Relaxed structures from a DFT study of the etch step (*Si)2(*SiCl)SiCl + HCl(g) → (*Si)2SiCl2 + *SiHCl (HCl breaking the Si-Si dimer bond) on Si(100)-(2×1), with one Cl on each dimer atom

They can include metastable forms and reference structures, such as a clean host or a free molecule. Learned potentials proposed many of the starting structures, and made any amorphous part.

A slab (Cl9H17Si56), relaxed in r2SCAN+rVV10 with the first 32 atoms held:
82
Lattice="10.8715 0 0 0 10.8715 0 0 0 27.5" pbc="T T F"
H 0.805 0.805 6.004
H 6.24 0.804 6
H 1.913 1.913 6.004
H 7.35 1.914 6
H 3.523 3.523 6.004
H 8.958 3.522 6
H 4.63 4.63 6.004
H 10.068 4.632 6
H 0.804 6.24 6
H 6.241 6.241 6.004
H 1.914 7.35 6
H 7.348 7.348 6.004
H 3.522 8.958 6
H 8.959 8.959 6.004
H 4.632 10.068 6
H 10.066 10.066 6.004
Si 0 0 6.927
Si 5.436 0 6.927
Si 2.718 2.718 6.927
Si 8.154 2.718 6.927
Si 0 5.436 6.927
Si 5.436 5.436 6.927
Si 2.718 8.154 6.927
Si 8.154 8.154 6.927
Si 4.077 1.359 8.286
Si 9.513 1.359 8.286
Si 1.359 4.077 8.286
Si 6.795 4.077 8.286
Si 4.077 6.795 8.286
Si 9.513 6.795 8.286
Si 1.359 9.513 8.286
Si 6.795 9.513 8.286
Si 8.132 0.022 9.643
Si 5.458 2.696 9.642
Si 10.85 2.74 9.642
Si 8.175 5.414 9.643
Si 2.696 5.458 9.642
Si 0.021 8.133 9.643
Si 5.414 8.175 9.643
Si 2.74 10.85 9.643
Si 1.358 1.359 10.922
Si 4.077 4.077 10.921
Si 6.795 6.795 10.923
Si 9.513 9.513 10.923
Si 6.795 1.359 11.077
Si 9.512 4.077 11.077
Si 1.358 6.795 11.076
Si 4.077 9.512 11.077
Si 0 0.001 12.245
Si 2.718 2.717 12.242
Si 5.436 5.435 12.244
Si 8.153 8.154 12.245
Si 5.436 -0.001 12.473
Si 8.154 2.718 12.474
Si 10.87 5.437 12.473
Si 2.716 8.155 12.474
Si 9.577 1.294 13.726
Si 4.01 1.423 13.722
Si 1.421 4.01 13.72
Si 6.731 4.143 13.725
Si 4.143 6.732 13.724
Si 9.446 6.861 13.726
Si 6.86 9.447 13.726
Si 1.293 9.578 13.726
Si 2.215 0.502 14.939
Si 0.505 2.213 14.937
Si 4.933 3.219 14.934
Si 3.223 4.928 14.924
Si 7.65 5.939 14.941
Si 5.939 7.65 14.941
Si 10.368 8.657 14.94
Si 8.656 10.369 14.94
Cl 2.711 0.025 16.876
Cl 8.158 0 16.871
Cl 0.026 2.714 16.876
Cl 5.405 2.736 16.878
Cl 2.728 5.421 16.872
Cl 8.147 5.438 16.873
Cl 5.437 8.146 16.873
Cl 10.868 8.158 16.873
H 2.753 3.347 18.523
Cl 2.748 2.766 19.667

A slab (Cl9H17Si56), relaxed in r2SCAN+rVV10 with the first 32 atoms held:
82
Lattice="10.8715 0 0 0 10.8715 0 0 0 27.5" pbc="T T F"
H 0.805 0.805 6.004
H 6.24 0.804 6
H 1.913 1.913 6.004
H 7.35 1.914 6
H 3.523 3.523 6.004
H 8.958 3.522 6
H 4.63 4.63 6.004
H 10.068 4.632 6
H 0.804 6.24 6
H 6.241 6.241 6.004
H 1.914 7.35 6
H 7.348 7.348 6.004
H 3.522 8.958 6
H 8.959 8.959 6.004
H 4.632 10.068 6
H 10.066 10.066 6.004
Si 0 0 6.927
Si 5.436 0 6.927
Si 2.718 2.718 6.927
Si 8.154 2.718 6.927
Si 0 5.436 6.927
Si 5.436 5.436 6.927
Si 2.718 8.154 6.927
Si 8.154 8.154 6.927
Si 4.077 1.359 8.286
Si 9.513 1.359 8.286
Si 1.359 4.077 8.286
Si 6.795 4.077 8.286
Si 4.077 6.795 8.286
Si 9.513 6.795 8.286
Si 1.359 9.513 8.286
Si 6.795 9.513 8.286
Si 8.132 0.022 9.643
Si 5.458 2.696 9.642
Si 10.85 2.74 9.643
Si 8.175 5.414 9.642
Si 2.696 5.458 9.642
Si 0.021 8.132 9.643
Si 5.414 8.176 9.643
Si 2.739 10.851 9.643
Si 1.359 1.359 10.923
Si 4.076 4.076 10.922
Si 6.795 6.795 10.921
Si 9.512 9.513 10.923
Si 6.795 1.359 11.077
Si 9.512 4.077 11.077
Si 1.358 6.795 11.076
Si 4.076 9.514 11.076
Si 0 0 12.246
Si 2.718 2.718 12.245
Si 5.437 5.435 12.241
Si 8.153 8.153 12.245
Si 5.434 0.002 12.474
Si 8.154 2.717 12.474
Si 0 5.436 12.473
Si 2.716 8.156 12.472
Si 9.578 1.294 13.726
Si 4.011 1.425 13.727
Si 1.422 4.011 13.725
Si 6.728 4.141 13.723
Si 4.139 6.728 13.718
Si 9.449 6.861 13.725
Si 6.86 9.45 13.724
Si 1.293 9.579 13.727
Si 2.215 0.503 14.941
Si 0.503 2.215 14.941
Si 4.931 3.223 14.941
Si 3.22 4.933 14.933
Si 7.651 5.938 14.933
Si 5.94 7.645 14.925
Si 10.368 8.658 14.941
Si 8.657 10.369 14.94
Cl 2.717 0.003 16.872
Cl 0.005 2.718 16.873
Cl 5.423 2.754 16.881
Cl 2.734 5.439 16.87
Cl 8.124 5.456 16.878
Cl 5.445 8.132 16.874
Cl 10.861 8.159 16.875
Cl 8.153 10.864 16.872
H 5.412 6.044 18.477
Cl 5.463 5.521 19.647
